Relaxed structures: Fm-3m PbSe(111) on R-3m Bi2Te3(0001)

2 cells of PbSe(111) on 2 of Bi2Te3(0001), with [1-10] along [1-210]; the film is strained by +1.1% and +1.1% in the plane and −1.4% along its normal. The learned potential PET-MAD placed the film on the substrate, for up to three pairs of terminations. DFT then relaxed up to 6 Å on each side of the interface, with the rest of the substrate held and the rest of the film rigid, and the same atoms of each slab alone.

The interface (12 Bi, 14 Pb, 14 Se and 18 Te atoms), relaxed in r2SCAN+rVV10:
58
Lattice="4.3932 0 0 0 7.6092 0 0 0 69.12" pbc="T T F"
Te 0.007 0.005 7.151
Te 2.204 3.81 7.151
Bi 2.203 1.273 8.858
Bi 0.007 5.078 8.858
Te 0.003 2.54 10.922
Te 2.2 6.345 10.922
Bi 0 0 12.958
Bi 2.197 3.805 12.958
Te 2.197 1.268 14.677
Te 0 5.073 14.677
Te 0 2.536 17.69
Te 2.197 6.341 17.69
Bi 0 0 19.409
Bi 2.197 3.805 19.409
Te 2.197 1.268 21.447
Te 0 5.073 21.447
Bi 0 2.536 23.485
Bi 2.197 6.341 23.485
Te 0 0 25.204
Te 2.197 3.805 25.204
Te 2.197 1.268 28.217
Te 0 5.073 28.217
Bi 0 2.536 29.936
Bi 2.197 6.341 29.936
Te 4.392 0.004 31.997
Te 2.195 3.785 31.981
Bi 4.39 5.045 33.979
Bi 2.194 1.273 34.085
Te 2.193 6.282 35.723
Te 4.391 2.564 35.788
Pb 4.384 7.479 38.137
Se 2.188 1.207 39.447
Se 4.383 5.067 39.486
Pb 2.186 6.217 41.156
Pb 4.382 2.482 41.291
Se 4.382 0.013 42.997
Se 2.186 3.73 42.967
Pb 2.186 1.225 44.724
Pb 4.382 5.03 44.724
Se 4.382 2.493 46.474
Se 2.186 6.298 46.474
Pb 2.186 3.762 48.223
Pb 4.382 7.566 48.223
Se 2.186 1.225 49.973
Se 4.382 5.03 49.973
Pb 4.382 2.493 51.723
Pb 2.186 6.298 51.723
Se 2.186 3.762 53.472
Se 4.382 7.566 53.472
Pb 2.186 1.225 55.222
Pb 4.382 5.03 55.222
Se 2.188 6.221 56.941
Se 4.385 2.563 57.007
Pb 2.189 3.774 58.676
Pb 4.386 0.013 58.793
Se 2.191 1.121 60.449
Se 4.387 5.158 60.58
Pb 2.19 6.426 61.944

The strained slab of Fm-3m PbSe(111) alone (14 Pb and 14 Se atoms), relaxed in r2SCAN+rVV10:
28
Lattice="4.3932 0 0 0 7.6092 0 0 0 38.4" pbc="T T F"
Pb 4.379 7.437 7.294
Se 2.182 1.139 8.61
Se 4.379 5.1 8.724
Pb 2.183 6.225 10.38
Pb 4.378 2.465 10.522
Se 4.377 0.018 12.227
Se 2.181 3.709 12.172
Pb 2.179 1.219 13.956
Pb 4.376 5.024 13.956
Se 4.376 2.487 15.705
Se 2.179 6.292 15.705
Pb 2.179 3.755 17.455
Pb 4.376 7.56 17.455
Se 2.179 1.219 19.205
Se 4.376 5.024 19.205
Pb 4.376 2.487 20.954
Pb 2.179 6.292 20.954
Se 2.179 3.755 22.704
Se 4.376 7.56 22.704
Pb 2.179 1.219 24.453
Pb 4.376 5.024 24.453
Se 4.379 2.557 26.238
Se 2.182 6.215 26.172
Pb 2.183 3.768 27.908
Pb 4.379 0.006 28.025
Se 2.185 1.115 29.681
Se 4.381 5.152 29.811
Pb 2.184 6.419 31.176
